Relaxed structures from a DFT study of F on O's site in amorphous In-Ga-Zn oxide (In:Ga:Zn = 3:1:2)

They can include metastable forms and reference structures, such as a clean host or a free molecule. Learned potentials proposed many of the starting structures, and made any amorphous part.

A periodic cell (FGa12In36O95Zn24, charge +1), relaxed in r2SCAN:
168
Lattice="12.9662 0 0 0 12.9662 0 0 0 12.9662" pbc="T T T"
Ga 0.599 0.383 0.004
Zn 4.513 6.998 0.066
O 6.778 8.623 0.111
In 10.553 2.029 0.444
Ga 8.971 11.756 0.39
O 8.754 2.975 0.54
In 12.115 5.429 0.627
Zn 7.335 1.699 0.733
O 0.996 4.524 0.85
Zn 3.903 12.915 0.832
O 5.946 5.836 0.923
O 12.46 12.226 1.001
O 7.427 12.679 1.049
O 2.043 0.248 1.138
Zn 8.66 4.775 1.113
O 4.874 11.128 1.104
In 10.886 9.341 1.321
Zn 4.887 4.305 1.483
In 0.722 10.619 1.47
O 9.107 8.208 1.652
O 6.095 2.788 1.771
O 11.806 7.318 1.794
O 4.516 7.957 1.839
O 1.53 8.539 1.787
In 3.45 9.676 1.768
O 10.579 4.791 1.917
In 6.865 7.608 1.92
O 9.72 11.198 2.022
O 10.396 1.372 2.51
Ga 1.726 4.237 2.529
O 3.419 4.999 2.631
O 8.147 5.832 2.648
In 6.11 11.884 2.626
O 4.372 0.452 2.736
In 10.056 6.779 2.887
Zn 0.481 7.372 2.902
O 6.996 9.826 2.94
O 12.071 10.235 2.901
In 11.37 12.385 2.867
O 2.254 10.967 2.974
Zn 10.329 3.302 3.088
In 2.134 0.438 3.204
O 1.544 2.583 3.329
O 0.567 5.458 3.377
In 5.494 2 3.562
In 3.961 6.758 3.616
In 8.928 10.23 3.755
Zn 8.868 1.03 3.859
O 6.084 7.043 3.86
O 0.034 0.125 4.031
O 6.971 0.465 3.981
O 8.684 3.037 4.236
In 7.023 5.065 4.173
Zn 12.942 2.099 4.402
O 10.055 8.566 4.424
O 9.772 12.257 4.434
Zn 1.968 9.639 4.455
O 5.457 3.792 4.574
O 10.749 5.9 4.634
O 3.773 8.708 4.619
O 5.245 11.211 4.577
O 11.532 3.405 4.67
Ga 12.4 5.047 4.747
O 0.584 8.247 4.699
In 5.951 9.138 4.678
Zn 11.891 9.423 4.713
O 2.619 0.433 5.224
O 3.586 6.164 5.616
O 7.718 10.38 5.555
In 6.782 12.262 5.772
In 9.581 3.883 5.89
O 8.042 5.508 5.912
In 3.637 11.694 5.863
O 1.708 10.835 5.968
O 11.815 10.774 6.076
O 0.288 5.622 6.247
In 10.184 7.077 6.224
In 0.324 12.453 6.152
O 0.225 1.86 6.304
In 4.214 4.338 6.32
Ga 0.569 7.428 6.418
O 6.181 8.062 6.525
In 10.114 11.971 6.512
O 8.376 0.226 6.725
O 4.313 2.299 6.735
In 2.244 1.821 6.824
In 4.025 7.931 6.795
O 11.874 8.063 6.946
O 5.181 12.564 7.054
O 10.42 5.165 7.246
Ga 7.075 6.483 7.232
Zn 7.837 9.376 7.215
O 3.9 10.092 7.358
O 5.647 5.199 7.526
O 8.738 7.684 7.491
O 1.942 8.056 7.464
O 9.857 2.552 7.605
O 2.222 3.835 7.56
O 11.662 12.951 7.564
Zn 11.808 1.916 7.705
O 1.64 0.15 7.932
Zn 1.956 10.115 7.88
O 9.573 10.409 7.858
Zn 0.462 4.704 7.956
Ga 8.61 1.28 8.201
In 11.583 9.742 8.171
In 5.274 1.35 8.314
O 7.128 2.3 8.65
Ga 10.365 4.237 8.817
O 6.838 10.061 8.792
O 0.359 10.626 8.776
O 12.117 3.529 8.914
O 4.383 7.585 8.869
In 4.969 11.077 8.879
O 7.167 6.611 9.139
O 0.502 6.252 9.176
Zn 2.645 3.48 9.403
Zn 9.101 7.295 9.432
In 0.253 12.576 9.417
In 5.242 5.626 9.543
In 2.392 7.121 9.492
O 8.862 0.101 9.606
O 5.836 12.778 9.594
O 3.89 2 9.828
In 8.676 10.755 9.766
O 3.066 11.437 9.839
O 10.466 5.913 9.884
O 11.346 8.527 9.939
O 11.768 1.061 10.111
O 3.245 5.23 10.07
In 6.243 8.391 10.101
O 9.223 3.555 10.171
Ga 12.081 6.854 10.205
O 10.781 11.284 10.238
Ga 7.52 2.958 10.352
O 1.893 8.748 10.65
O 8.385 8.737 10.556
Ga 10.359 0.061 10.689
Zn 3.085 0.261 10.668
O 6.198 4.172 10.839
O 1.482 3.322 10.916
In 12.504 2.843 10.986
O 4.924 9.895 10.993
Ga 3.025 10.124 11.127
O 1.226 0.035 11.26
O 5.488 6.866 11.312
Zn 11.366 9.869 11.385
Zn 6.306 12.938 11.395
Zn 9.732 4.95 11.492
F 7.488 11.349 11.645
O 6.907 1.794 11.687
In 4.867 2.557 11.672
O 12.708 6.648 11.949
O 4.491 0.481 12.095
In 2.261 4.795 12.14
Zn 6.788 5.679 12.121
O 11.239 4.011 12.21
O 9.829 0.217 12.458
O 8.63 6.089 12.52
O 2.696 6.755 12.527
Zn 8.606 8.387 12.517
In 1.162 8.146 12.605
O 9.706 10.13 12.61
Zn 5.824 10.17 12.7
O 12.516 1.856 12.889
O 3.84 3.713 12.927
O 12.517 9.534 12.891
O 2.438 10.192 12.893

A periodic cell (FGa12In36O95Zn24, charge +1), relaxed in HSE06:
168
Lattice="12.9662 0 0 0 12.9662 0 0 0 12.9662" pbc="T T T"
Ga 0.641 0.393 0.023
Zn 4.496 7 0.064
O 6.761 8.622 0.132
Ga 8.988 11.753 0.414
In 10.576 1.97 0.466
O 8.802 2.919 0.648
In 12.107 5.419 0.622
Zn 7.34 1.69 0.729
O 0.99 4.54 0.863
O 5.926 5.842 0.922
Zn 3.933 12.942 0.854
O 12.525 12.229 1.031
Zn 8.683 4.754 1.113
O 4.876 11.127 1.112
O 7.442 12.661 1.06
O 2.084 0.34 1.155
In 10.874 9.321 1.339
Zn 4.865 4.303 1.476
In 0.709 10.577 1.477
O 9.099 8.182 1.648
O 6.066 2.772 1.741
In 3.44 9.681 1.74
O 11.786 7.31 1.798
O 4.493 7.968 1.847
O 1.518 8.529 1.766
O 10.591 4.795 1.927
In 6.86 7.588 1.912
O 9.739 11.191 2.038
O 10.453 1.343 2.528
Ga 1.718 4.254 2.544
O 3.414 5.01 2.645
In 6.11 11.876 2.633
O 8.141 5.811 2.656
O 4.404 0.452 2.758
In 10.045 6.766 2.885
Zn 0.462 7.383 2.903
O 12.068 10.221 2.898
O 2.251 10.949 2.946
In 11.4 12.362 2.88
O 7.005 9.846 2.959
Zn 10.326 3.288 3.087
In 2.14 0.47 3.211
O 1.533 2.601 3.336
O 0.571 5.473 3.397
In 5.543 1.993 3.546
In 3.965 6.768 3.615
O 6.083 7.057 3.841
In 8.927 10.238 3.77
Zn 8.902 1.002 3.882
O 0.051 0.116 4.044
O 6.988 0.448 3.981
In 7 5.097 4.178
O 8.714 2.991 4.252
Zn 12.93 2.098 4.399
O 10.048 8.578 4.42
O 9.795 12.228 4.447
Zn 1.98 9.651 4.455
O 5.484 3.773 4.567
O 10.745 5.926 4.635
O 3.78 8.698 4.635
O 5.243 11.211 4.585
O 11.532 3.423 4.671
Ga 12.388 5.061 4.748
O 0.584 8.263 4.701
In 5.945 9.15 4.673
Zn 11.88 9.426 4.724
O 2.655 0.462 5.21
O 3.624 6.155 5.612
O 7.706 10.382 5.558
In 6.786 12.259 5.77
In 9.565 3.879 5.886
O 8.011 5.479 5.914
In 3.648 11.723 5.863
O 1.724 10.873 5.953
O 11.826 10.775 6.092
In 10.197 7.082 6.232
In 0.312 12.459 6.163
O 0.224 1.848 6.296
In 4.239 4.335 6.315
O 0.264 5.638 6.253
Ga 0.559 7.439 6.412
O 6.172 8.058 6.505
In 10.12 11.959 6.521
O 8.382 0.204 6.724
In 2.235 1.834 6.805
O 4.295 2.319 6.756
In 4.023 7.937 6.786
O 11.869 8.08 6.947
O 5.195 12.58 7.044
O 10.392 5.162 7.232
Ga 7.061 6.483 7.222
Zn 7.831 9.368 7.21
O 1.94 8.063 7.448
O 3.901 10.11 7.352
O 5.641 5.198 7.538
O 8.729 7.669 7.469
O 11.65 12.956 7.548
O 9.842 2.553 7.589
O 2.204 3.82 7.569
Zn 11.798 1.913 7.69
Zn 1.945 10.12 7.848
O 1.639 0.166 7.916
O 9.579 10.399 7.858
Zn 0.459 4.707 7.961
Ga 8.609 1.273 8.185
In 11.588 9.752 8.181
In 5.257 1.356 8.31
O 7.117 2.274 8.638
Ga 10.359 4.237 8.801
O 6.831 10.066 8.793
O 0.356 10.652 8.771
O 12.097 3.519 8.913
O 4.367 7.59 8.851
In 4.96 11.074 8.874
O 7.144 6.634 9.124
O 0.497 6.264 9.173
Zn 2.65 3.489 9.414
Zn 9.078 7.289 9.421
In 0.324 12.588 9.437
In 5.226 5.645 9.54
In 2.383 7.122 9.474
O 8.867 0.106 9.597
O 5.769 12.786 9.597
O 3.902 2.017 9.841
In 8.67 10.742 9.753
O 10.462 5.92 9.871
O 11.361 8.531 9.933
O 3.071 11.431 9.852
O 11.8 1.02 10.125
O 9.204 3.569 10.14
O 3.239 5.251 10.06
In 6.232 8.394 10.089
Ga 12.076 6.854 10.204
Ga 7.504 2.977 10.315
O 10.729 11.255 10.251
O 8.37 8.736 10.554
Ga 10.364 0.042 10.676
Zn 3.142 0.25 10.697
O 1.898 8.727 10.655
O 6.184 4.18 10.81
O 1.444 3.373 10.904
In 12.493 2.828 10.983
O 4.92 9.881 10.988
Ga 3.023 10.107 11.122
O 1.269 0.051 11.277
O 5.482 6.88 11.301
Zn 6.339 0.005 11.365
Zn 11.346 9.851 11.396
Zn 9.747 4.937 11.472
F 7.473 11.353 11.626
O 6.924 1.828 11.675
In 4.881 2.57 11.669
O 12.682 6.652 11.954
O 4.533 0.508 12.117
In 2.247 4.795 12.147
Zn 6.767 5.684 12.116
O 11.242 3.996 12.207
O 9.848 0.194 12.454
O 8.613 6.022 12.519
O 2.676 6.745 12.536
Zn 8.579 8.422 12.524
In 1.148 8.134 12.598
O 9.699 10.122 12.641
Zn 5.819 10.175 12.696
O 12.517 1.835 12.874
O 3.841 3.73 12.896
O 12.5 9.519 12.903
O 2.433 10.185 12.882

A periodic cell (FGa12In36O95Zn24, charge -1), relaxed in r2SCAN:
168
Lattice="12.9662 0 0 0 12.9662 0 0 0 12.9662" pbc="T T T"
O 3.859 3.605 0.02
O 2.623 10.474 0.076
In 10.451 2.177 0.351
O 8.587 3.079 0.449
O 6.93 8.541 0.365
Zn 3.547 12.265 0.394
Ga 8.768 11.98 0.513
In 12.059 5.339 0.56
Zn 7.201 1.819 0.846
O 0.987 4.5 0.794
In 10.953 9.829 1.015
O 12.3 12.176 0.977
O 1.92 0.068 1.135
O 6.288 5.373 1.215
Zn 8.438 4.793 1.294
O 4.952 11.036 1.288
In 0.832 10.746 1.495
O 7.452 12.925 1.473
Zn 4.893 4.082 1.609
O 4.413 7.697 1.643
O 9.515 8.427 1.646
O 12.085 7.165 1.698
O 1.61 8.546 1.793
O 10.535 4.78 1.881
In 6.622 7.377 2.005
In 3.553 9.568 2.006
O 6.026 2.619 2.164
O 9.608 11.327 2.165
O 10.348 1.505 2.354
Ga 1.678 4.134 2.481
O 3.355 4.882 2.552
O 8.267 6.09 2.815
In 10.27 6.818 2.803
O 12.092 10.276 2.797
In 5.947 12.133 2.779
Zn 0.596 7.302 2.93
In 11.288 12.539 2.859
Zn 10.367 3.315 3.08
O 6.936 9.271 3.098
O 2.259 10.997 3.077
In 2.178 0.402 3.21
O 4.291 0.452 3.21
O 1.538 2.506 3.304
O 0.654 5.379 3.44
In 8.886 9.78 3.435
In 3.757 6.61 3.583
Zn 8.753 1.135 3.809
O 0.083 0.127 3.896
O 5.814 6.772 3.914
In 5.402 1.974 4.065
O 8.618 3.184 4.146
In 7.029 4.974 4.09
O 3.664 8.731 4.096
O 6.951 0.473 4.309
Zn 12.948 2.054 4.412
O 10.175 8.414 4.421
Zn 11.915 9.38 4.521
Zn 1.928 9.656 4.531
O 10.154 0.071 4.608
O 10.773 5.821 4.616
O 5.368 11.025 4.631
O 11.562 3.361 4.669
O 5.352 3.918 4.689
O 0.615 8.209 4.687
In 5.74 8.896 4.719
Ga 12.433 5.003 4.78
O 2.394 0.285 5.395
O 8.407 10.619 5.371
O 3.265 6.255 5.599
In 9.59 3.957 5.809
In 3.679 11.626 5.836
O 7.918 5.383 5.922
O 11.858 10.745 5.877
In 0.307 12.417 5.935
In 6.848 11.975 5.967
O 1.708 10.789 6.101
In 10.219 7.06 6.21
O 0.26 1.768 6.319
In 4.031 4.424 6.344
O 0.299 5.59 6.283
In 10.094 11.914 6.325
Ga 0.66 7.385 6.41
O 6.102 7.984 6.522
O 4.277 2.344 6.631
O 5.115 12.736 6.824
In 2.247 1.782 6.939
O 11.937 7.98 6.927
Zn 8.214 9.432 7.031
In 4.029 7.661 7.083
O 10.406 5.187 7.221
Ga 7.017 6.423 7.174
O 3.992 9.928 7.204
O 8.341 12.93 7.183
O 8.693 7.655 7.442
O 9.914 2.59 7.465
O 5.178 5.658 7.535
O 11.788 12.847 7.506
O 2.201 3.856 7.569
O 1.916 8.036 7.567
Zn 11.818 1.875 7.685
O 6.804 10.533 7.754
In 11.753 9.771 7.909
O 9.792 10.447 7.876
Zn 0.479 4.766 8.035
Zn 2.102 10.079 7.987
In 5.299 1.248 8.221
Ga 8.676 1.472 8.194
O 1.777 0.614 8.604
O 7.07 2.291 8.636
Ga 10.357 4.264 8.798
O 0.425 10.622 8.832
O 12.116 3.561 8.863
O 7.278 6.071 8.974
In 5.031 10.47 8.993
O 4.184 7.815 9.172
In 7.981 11.639 9.168
O 0.474 6.272 9.312
Zn 2.76 3.497 9.378
Zn 8.799 7.069 9.444
In 0.046 12.634 9.374
O 5.957 12.457 9.459
O 3.066 11.17 9.628
O 4.017 2.006 9.696
In 5.3 5.929 9.7
O 8.946 0.545 9.759
In 2.301 7.152 9.823
O 10.454 5.886 9.855
O 11.593 8.753 9.879
O 11.674 1.208 10.034
O 9.144 3.56 10.102
O 3.306 5.219 10.12
Ga 11.948 6.946 10.182
Zn 2.84 0.19 10.266
Ga 7.452 2.887 10.4
In 9.715 10.036 10.539
O 11.343 11.506 10.486
Ga 10.398 0.112 10.817
Zn 12.855 10.039 10.803
In 12.536 2.874 10.925
O 1.554 3.235 10.884
O 6.136 4.1 10.883
O 9.062 8.166 10.92
O 1.648 8.925 10.896
O 4.856 10.026 11.153
Ga 3.001 10.187 11.225
O 1.116 12.647 11.279
Zn 5.977 12.822 11.326
Zn 9.635 4.938 11.457
O 5.584 6.794 11.539
In 4.761 2.46 11.613
O 6.745 1.653 11.709
O 4.165 0.342 11.88
O 12.484 6.676 11.939
O 11.183 3.968 12.137
In 2.331 4.691 12.134
O 2.51 6.765 12.223
F 7.143 11.53 12.221
Zn 6.713 5.46 12.266
O 9.709 0.353 12.513
O 8.597 5.947 12.64
O 9.53 10.496 12.613
Zn 8.636 7.972 12.748
Zn 5.91 9.942 12.733
O 12.463 1.809 12.79
Zn 4.327 7.131 12.809
In 0.909 7.973 12.835
O 12.687 9.701 12.794
Ga 0.469 0.288 12.909

A periodic cell (FGa12In36O95Zn24, charge -1), relaxed in HSE06:
168
Lattice="12.9662 0 0 0 12.9662 0 0 0 12.9662" pbc="T T T"
O 2.623 10.491 0.066
In 10.469 2.153 0.363
O 6.918 8.523 0.375
Zn 3.555 12.273 0.405
O 8.621 3.05 0.488
Ga 8.79 11.971 0.532
In 12.053 5.341 0.569
Zn 7.221 1.792 0.823
O 0.978 4.511 0.807
In 10.944 9.772 1.039
O 12.367 12.195 1.007
O 1.971 0.15 1.138
O 6.273 5.384 1.198
Zn 8.425 4.782 1.285
O 4.952 11.012 1.302
In 0.822 10.716 1.486
O 7.445 12.892 1.464
Zn 4.88 4.093 1.585
O 4.398 7.695 1.648
O 12.046 7.16 1.708
O 9.494 8.406 1.661
O 1.6 8.535 1.76
O 10.535 4.787 1.887
In 6.607 7.365 2.009
In 3.539 9.56 1.994
O 6.005 2.605 2.095
O 9.621 11.315 2.184
O 10.389 1.497 2.361
Ga 1.671 4.147 2.494
O 3.35 4.888 2.561
O 8.245 6.059 2.823
In 10.242 6.803 2.813
O 12.086 10.262 2.784
In 5.939 12.119 2.777
Zn 0.568 7.317 2.917
In 11.313 12.526 2.857
O 2.249 10.983 3.04
Zn 10.364 3.314 3.083
O 6.941 9.236 3.126
In 2.184 0.42 3.211
O 4.302 0.445 3.212
O 1.535 2.518 3.306
O 0.65 5.394 3.448
In 8.876 9.776 3.441
In 3.763 6.603 3.594
Zn 8.783 1.127 3.842
O 0.1 0.123 3.902
O 5.808 6.761 3.908
In 5.45 1.969 3.983
In 7.018 4.992 4.13
O 3.661 8.722 4.085
O 8.63 3.174 4.167
O 6.961 0.461 4.288
Zn 12.95 2.056 4.413
O 10.161 8.416 4.419
Zn 11.897 9.388 4.528
Zn 1.931 9.667 4.525
O 10.186 0.053 4.603
O 10.759 5.832 4.625
O 5.369 11.027 4.643
O 11.567 3.377 4.669
O 5.381 3.866 4.7
O 0.606 8.226 4.671
In 5.72 8.899 4.718
Ga 12.423 5.019 4.778
O 2.415 0.302 5.394
O 8.403 10.635 5.355
O 3.301 6.224 5.599
In 9.586 3.965 5.814
O 7.899 5.372 5.948
O 11.884 10.76 5.877
In 3.697 11.652 5.856
In 0.322 12.424 5.933
In 6.859 11.982 5.967
O 1.74 10.817 6.085
In 10.218 7.068 6.216
O 0.266 1.762 6.315
O 0.274 5.617 6.282
In 10.118 11.92 6.319
In 4.05 4.407 6.358
Ga 0.636 7.409 6.392
O 6.054 7.971 6.506
O 4.254 2.358 6.705
O 5.138 12.749 6.831
In 2.237 1.788 6.948
O 11.92 8.014 6.907
Zn 8.236 9.46 7.024
In 4.007 7.647 7.091
O 10.384 5.196 7.219
Ga 7 6.438 7.185
O 3.998 9.949 7.234
O 8.361 12.936 7.161
O 8.68 7.666 7.417
O 9.911 2.593 7.453
O 5.185 5.635 7.545
O 1.911 8.056 7.512
O 11.812 12.846 7.504
O 2.187 3.856 7.575
Zn 11.821 1.874 7.681
O 6.812 10.55 7.753
O 9.811 10.462 7.832
In 11.752 9.786 7.92
Zn 0.477 4.78 8.034
Zn 2.099 10.075 7.974
In 5.3 1.26 8.229
Ga 8.681 1.47 8.183
O 1.769 0.626 8.606
O 7.075 2.282 8.625
Ga 10.358 4.272 8.792
O 0.427 10.63 8.828
O 12.104 3.566 8.864
O 7.248 6.139 8.989
In 5.034 10.543 8.984
O 4.129 7.752 9.162
In 8.008 11.635 9.156
O 0.471 6.293 9.314
Zn 2.753 3.482 9.383
Zn 8.799 7.095 9.445
In 0.058 12.635 9.382
O 5.986 12.472 9.456
O 3.072 11.193 9.645
O 8.962 0.544 9.74
O 4.022 1.993 9.715
In 5.277 5.924 9.7
O 10.454 5.891 9.849
In 2.292 7.119 9.866
O 11.598 8.753 9.866
O 11.681 1.198 10.033
O 9.135 3.571 10.083
O 3.3 5.192 10.141
Ga 11.941 6.954 10.187
Zn 2.839 0.204 10.281
Ga 7.446 2.898 10.375
O 11.345 11.501 10.487
In 9.682 10.058 10.582
Ga 10.402 0.105 10.809
Zn 12.837 10.032 10.805
In 12.517 2.865 10.923
O 1.516 3.248 10.877
O 6.132 4.098 10.864
O 9.112 8.163 10.938
O 1.656 8.923 10.906
O 4.862 10.013 11.122
Ga 3.01 10.187 11.219
O 1.121 12.68 11.286
Zn 6.004 12.832 11.326
Zn 9.653 4.927 11.451
O 5.542 6.783 11.536
In 4.773 2.458 11.615
O 6.755 1.672 11.694
O 4.199 0.346 11.894
O 12.469 6.68 11.948
O 11.192 3.962 12.148
In 2.308 4.663 12.138
Zn 6.696 5.469 12.249
O 2.479 6.736 12.218
F 7.151 11.515 12.212
O 9.722 0.34 12.512
O 8.583 5.918 12.624
O 9.552 10.49 12.647
Zn 8.612 7.94 12.743
Zn 5.913 9.93 12.713
O 12.46 1.804 12.782
Zn 4.296 7.091 12.826
In 0.903 7.972 12.814
O 12.668 9.686 12.807
Ga 0.51 0.315 12.931
O 3.855 3.607 12.959

A periodic cell (Ga12In36O96Zn24), relaxed in r2SCAN:
168
Lattice="12.9662 0 0 0 12.9662 0 0 0 12.9662" pbc="T T T"
Ga 8.944 11.606 0.003
In 10.467 1.998 0.207
O 6.947 8.696 0.2
O 2.478 10.666 0.269
O 8.603 2.975 0.503
In 12.036 5.304 0.622
Zn 3.57 12.509 0.579
O 0.988 4.493 0.764
O 1.958 0.447 1.036
In 10.748 9.302 1.003
O 12.408 12.115 0.98
Zn 8.68 4.806 1.138
O 6.133 5.543 1.205
O 4.934 11.193 1.338
O 7.202 0.215 1.532
O 4.495 7.901 1.49
In 0.634 10.52 1.549
Zn 4.812 4.185 1.619
O 11.741 7.282 1.714
O 9.569 11.248 1.69
Zn 7.564 2.056 1.793
In 6.863 7.499 1.828
O 1.573 8.446 1.758
In 3.53 9.686 1.937
O 10.561 4.733 1.958
O 9.088 8.481 2.077
O 10.507 1.417 2.205
O 3.228 5.117 2.348
Ga 1.631 4.207 2.492
O 6.228 3.124 2.633
O 8.235 5.911 2.691
In 11.179 12.418 2.654
Zn 0.428 7.324 2.847
O 11.84 10.142 2.757
In 10.08 6.844 2.983
O 2.099 11.023 3.018
In 5.917 12.18 2.952
In 2.084 0.407 3.141
O 4.239 0.62 3.079
Zn 10.394 3.138 3.051
O 0.431 5.416 3.302
O 6.904 10.201 3.264
O 1.549 2.601 3.379
In 3.89 6.804 3.386
In 8.961 10.145 3.542
O 5.987 7.136 3.745
In 6.76 4.987 3.825
O 12.849 0.122 3.864
O 3.762 8.927 4.022
In 5.13 2.143 4.196
O 8.79 2.826 4.21
O 9.764 12.101 4.279
Zn 8.745 0.896 4.445
Zn 12.941 2.051 4.42
O 4.884 4.301 4.44
O 6.725 0.588 4.487
Zn 11.89 9.328 4.516
Zn 1.972 9.679 4.482
O 0.617 8.221 4.622
O 10.081 8.53 4.577
O 11.538 3.346 4.68
Ga 12.35 4.985 4.74
O 10.685 5.834 4.724
In 5.835 9.148 4.714
O 5.25 11.24 5.1
O 2.284 0.207 5.27
O 3.118 6.494 5.395
O 7.677 5.246 5.686
In 9.469 4.014 5.772
In 0.217 12.347 5.838
O 8.142 10.506 6.005
O 11.833 10.602 5.95
O 1.651 10.706 6.104
In 6.885 12.143 6.115
O 4.342 2.427 6.219
In 3.775 4.59 6.168
O 0.364 5.489 6.197
In 3.548 11.671 6.17
O 0.254 1.682 6.314
In 10.203 7.193 6.268
Ga 0.769 7.285 6.266
O 8.739 0.352 6.416
O 6.032 8.082 6.492
In 10.04 11.622 6.484
In 2.254 1.65 6.905
Ga 6.933 6.383 6.971
In 4.014 7.688 6.992
O 12.052 7.839 6.952
O 10.106 5.272 7.289
O 8.502 7.615 7.31
O 5.029 5.726 7.386
O 11.744 12.732 7.439
O 9.992 2.624 7.463
O 2.272 3.759 7.494
O 3.943 9.918 7.475
O 3.725 0.178 7.601
O 1.936 7.906 7.558
Zn 11.834 1.792 7.684
Zn 7.979 9.449 7.709
Ga 8.678 1.389 7.914
In 5.311 1.618 7.902
In 11.944 9.63 7.936
Zn 2.039 9.881 7.918
Zn 0.546 4.735 7.984
O 6.439 12.859 7.995
O 9.901 10.156 8.148
O 7.217 2.505 8.276
Ga 10.389 4.157 8.725
O 7.255 5.758 8.722
O 12.177 3.589 8.82
O 0.556 10.615 8.816
O 1.475 1.009 8.86
Zn 8.882 6.694 9.097
O 6.87 10.34 9.13
O 4.261 7.759 9.173
O 8.98 0.162 9.298
O 0.592 6.177 9.342
Zn 2.705 3.468 9.386
In 4.907 9.77 9.429
In 0.032 12.583 9.363
Zn 3.085 0.135 9.504
O 4.082 2.024 9.571
In 5.374 5.794 9.596
O 11.618 1.216 9.835
O 10.526 5.818 9.868
In 2.374 7.111 9.889
O 11.762 8.631 9.936
In 7.141 12.289 9.907
O 3.514 11.329 10.017
Ga 7.506 2.884 10.093
O 9.239 3.451 10.085
O 3.421 5.176 10.051
Ga 12.064 6.81 10.212
O 8.589 8.199 10.208
In 9.938 9.706 10.283
O 11.275 11.428 10.324
Ga 10.367 0.067 10.524
In 12.585 2.841 10.841
O 6.827 1.285 10.89
O 1.58 3.337 10.932
O 6.199 3.939 10.851
O 1.671 9.002 10.912
Zn 12.875 10.226 11.022
O 0.945 12.063 11.313
Zn 9.675 4.848 11.427
O 5.854 6.742 11.405
In 4.855 2.318 11.483
Ga 2.819 10.41 11.451
O 4.54 9.502 11.609
Zn 7.646 7.678 11.73
O 12.576 6.571 11.989
O 7.282 11.578 11.995
O 2.688 6.79 12.107
O 9.659 0.225 12.216
O 11.203 3.875 12.169
In 2.466 4.702 12.213
O 4.644 0.426 12.264
O 9.695 10.05 12.294
Zn 6.542 5.159 12.355
O 8.468 5.875 12.439
O 12.424 1.557 12.494
Zn 4.538 7.631 12.505
Zn 6.495 0.29 12.735
In 1.03 7.932 12.736
Ga 0.53 0.129 12.844
Zn 5.952 10.271 12.818
O 4.087 3.605 12.884
O 12.581 9.497 12.861
